Relaxed crystal structures

MnSO3 (R-3), relaxed in r2SCAN+U:
{"group": "R-3", "cell": {"a": 12.96, "c": 8.009}, "sites": [["Mn", "18f", 0.0458, 0.2704, 0.0895], ["S", "18f", 0.0148, 0.1707, 0.6951], ["O", "18f", 0.0136, 0.7335, 0.3664], ["O", "18f", 0.0343, 0.8548, 0.1243], ["O", "18f", 0.0897, 0.8488, 0.7211]]}

Mn3O2(SO4) (R3), relaxed in r2SCAN+U:
{"group": "R3", "cell": {"a": 6.23, "c": 13.071}, "sites": [["Mn", "9b", 0.3916, -0.0016, 0], ["S", "3a", 0, 0, 0.1316], ["O", "3a", 0, 0, 0.0154], ["O", "3a", 0, 0, 0.3608], ["O", "3a", 0, 0, 0.6561], ["O", "9b", -0.0399, 0.2048, 0.1642]]}

Mn2O2(SO4) (R3m), relaxed in r2SCAN+U:
{"group": "R3m", "cell": {"a": 6.562, "c": 19.913}, "sites": [["Mn", "3a", 0, 0, 0], ["Mn", "9b", 0.4993, 0.5007, 0.0387], ["S", "3a", 0, 0, 0.2502], ["S", "3a", 0, 0, 0.8246], ["O", "3a", 0, 0, 0.3929], ["O", "9b", 0.8361, 0.1639, 1.0268], ["O", "3a", 0, 0, 0.1788], ["O", "3a", 0, 0, 0.8971], ["O", "9b", 0.1238, 0.8762, 0.2774], ["O", "9b", 0.8762, 0.1238, 0.8002]]}

Mn4O3(SO4) (P1), relaxed in r2SCAN+U:
{"group": "P1", "cell": {"a": 5.468, "b": 5.535, "c": 7.209, "alpha": 69.36, "beta": 70.52, "gamma": 87.82}, "sites": [["Mn", "1a", 0, 0, 0], ["Mn", "1a", 0.0607, 0.6038, 0.8042], ["Mn", "1a", 0.4929, 0.491, 0.0429], ["Mn", "1a", 0.6034, 0.0638, 0.8012], ["S", "1a", 0.1099, 0.1108, 0.3873], ["O", "1a", 0.1528, 0.8376, 0.4825], ["O", "1a", 0.1631, 0.1693, 0.1534], ["O", "1a", 0.2989, 0.2917, 0.3891], ["O", "1a", 0.3032, 0.7961, 0.8843], ["O", "1a", 0.7681, 0.7675, 0.9679], ["O", "1a", 0.7924, 0.3045, 0.8835], ["O", "1a", 0.8385, 0.1588, 0.4814]]}
